Relaxed structures: amorphous Si70B15Y15 oxide

A learned potential made each cell by melting and quenching, and DFT then relaxed it at 0 K.

A cell of the glass, with its volume free (B5O63Si24Y5), relaxed in r2SCAN+rVV10:
97
Lattice="10.9656 0 0 0 10.9656 0 0 0 10.9656" pbc="T T T"
Si 8.697 1.639 0.017
O 10.567 9.57 0.024
O 0.141 5.799 0.186
O 7.492 2.652 0.293
O 8.181 7.281 0.409
O 1.628 7.902 0.471
O 5.136 1.741 0.628
Si 3.297 7.295 0.717
O 5.595 4.366 0.842
Si 3.863 0.814 1.023
O 2.739 5.77 1.025
O 5.068 6.619 1.146
O 6.122 9.232 1.132
Si 6.143 2.874 1.151
Si 0.516 8.815 1.164
O 2.699 1.854 1.432
Si 1.194 5.498 1.392
O 9.318 1.159 1.466
O 1.027 3.908 1.613
B 5.37 5.434 1.7
Si 8.91 7.019 1.805
O 3.568 8.478 1.777
Y 8.158 9.765 1.787
O 10.215 8.072 1.905
O 1.144 10.035 1.996
O 9.274 5.469 2.177
Si 4.877 9.306 2.181
O 4.36 10.853 2.248
Si 1.628 2.616 2.333
B 10.008 1.926 2.389
O 0.346 1.654 2.56
O 6.489 2.857 2.754
O 0.883 6.265 2.784
O 9.364 2.947 3.002
O 8.028 7.708 2.985
O 5.548 5.262 3.078
Si 9.311 4.471 3.456
O 7.431 10.675 3.487
O 5.236 8.7 3.636
Si 1.214 10.234 3.592
O 2.255 2.973 3.78
Si 6.388 4.081 3.824
O 2.3 0.369 4.082
O 1.866 8.82 4.097
O 7.874 4.734 4.21
O 10.74 10.417 4.216
Si 0.434 6.268 4.346
O 10.503 4.88 4.482
Si 2.788 1.75 4.717
O 4.409 1.857 4.744
O 10.421 7.42 4.925
Y 8.254 7.201 5.149
Si 7.345 10.635 5.089
O 1.846 6.426 5.181
Si 5.201 8.741 5.223
O 5.839 3.654 5.278
Si 2.171 8.022 5.434
O 7.713 1.17 5.671
B 5.026 2.637 5.696
O 8.342 9.437 5.664
O 5.842 10.165 5.65
O 6.102 7.507 5.788
O 3.75 8.271 5.831
O 2.261 1.947 6.228
Y 10.475 9.725 6.192
O 10.132 0.78 6.724
O 1.435 8.515 6.773
Si 8.706 1.423 6.961
O 4.705 2.488 7.024
O 7.701 6.625 7.204
B 6.436 7.033 7.151
Si 3.157 2.336 7.528
O 8.905 2.977 7.508
O 2.787 3.845 8.046
O 7.853 0.654 8.135
O 5.462 7.078 8.099
Y 3.315 7.765 8.168
O 0.51 3.339 8.329
B 1.537 4.238 8.382
O 3.818 9.769 8.383
O 9.677 9.805 8.588
O 2.847 1.273 8.682
Si 9.889 3.452 8.707
O 1.36 5.562 8.776
O 9.741 5.045 9.085
O 1.355 9.979 9.127
Si 8.155 10.353 9.064
O 10.871 7.616 9.175
O 7.141 9.174 9.187
Si 2.863 10.707 9.228
Si 10.924 9.227 9.463
Si 10.944 6.046 9.567
O 9.692 2.417 9.979
O 3.873 7.57 10.196
Y 6.222 7.626 10.316
O 8.264 0.114 10.566
O 3.323 10.858 10.78

A cell of the glass, with its volume free (B6O66Si24Y6), relaxed in r2SCAN+rVV10:
102
Lattice="11.1804 0 0 0 11.1804 0 0 0 11.1804" pbc="T T T"
O 4.328 8.728 0.23
B 4.901 0.701 0.336
O 2.489 6.8 0.715
O 2.133 10.712 0.716
O 6.57 4.93 0.771
O 4.065 1.686 0.926
O 5.748 11.114 0.992
Si 2.687 5.249 1.124
O 11.044 3.111 1.253
O 9.757 8.261 1.252
Y 6.103 9.042 1.416
B 1.055 3.412 1.83
O 4.084 4.92 1.831
B 10.24 2.197 1.899
B 2.504 10.33 1.919
O 10.706 0.914 2.121
O 1.469 4.691 2.055
Si 5.664 5.138 2.09
O 1.841 2.356 2.307
Si 3.311 1.627 2.356
O 2.318 9.072 2.42
O 9.102 2.658 2.509
O 5.837 6.721 2.564
O 8.057 9.565 2.636
O 3.113 0.083 2.812
Si 9.416 8.702 2.774
O 6.052 4.049 3.217
O 10.537 9.73 3.376
Si 10.635 0.133 3.547
O 3.911 2.458 3.615
O 5.791 9.011 3.709
O 9.377 7.42 3.78
O 6.291 1.433 3.909
Si 2.453 8.43 3.883
Si 5.398 7.458 4.048
Si 9.275 2.542 4.141
Si 5.483 2.786 4.141
O 3.773 7.54 4.088
O 1.304 7.35 4.173
O 9.348 0.829 4.324
Y 7.127 10.73 4.324
O 0.839 0.397 4.399
O 10.793 3.036 4.518
Y 1.759 2.835 4.909
O 2.278 9.649 4.964
B 1.915 10.931 5.001
O 8.294 3.325 5.097
O 2.117 4.87 5.113
O 5.976 6.601 5.236
Si 9.655 6.974 5.339
Si 1.439 6.278 5.391
O 5.303 3.334 5.623
O 11.006 6.031 5.604
O 2.624 0.646 5.807
O 8.605 5.915 5.91
Y 6.745 4.784 6.19
O 9.876 8.34 6.172
O 7.913 10.139 6.156
Y 9.987 4.157 6.64
O 2.139 7.025 6.687
O 0.807 2.915 6.945
Si 9.009 9.397 7.041
Si 3.116 0.435 7.372
O 4.723 0.221 7.458
O 8.187 3.443 7.73
O 10.025 10.398 7.81
O 4.345 5.995 7.915
O 2.741 1.941 8.006
B 1.527 2.637 8.034
Si 2.787 6.554 8.084
O 8.257 8.527 8.208
O 10.16 5.412 8.341
O 2.395 10.614 8.342
O 6.41 1.741 8.595
O 1.95 5.259 8.559
Si 5.598 0.395 8.817
Si 7.86 2.396 8.895
O 5.885 7.783 8.881
O 8.879 1.177 9.088
Si 5.354 6.292 9.156
Si 7.063 8.799 9.22
O 6.527 10.307 9.158
Si 9.969 11.173 9.244
O 1.144 2.991 9.326
O 6.544 5.209 9.253
O 2.798 7.642 9.318
O 0.148 0.62 9.686
Si 10.097 5.942 9.823
Si 1.411 4.501 9.869
O 10.16 7.566 9.988
O 4.614 0.625 10.128
Y 2.126 0.658 10.132
O 7.713 3.14 10.349
O 9.516 10.118 10.421
Si 7.407 4.696 10.595
O 0.205 5.275 10.588
O 4.583 6.289 10.562
O 8.755 5.556 10.673
Si 3.496 7.518 10.818
O 7.642 8.458 10.766
Si 9.349 8.601 10.908
O 2.572 4.286 10.983
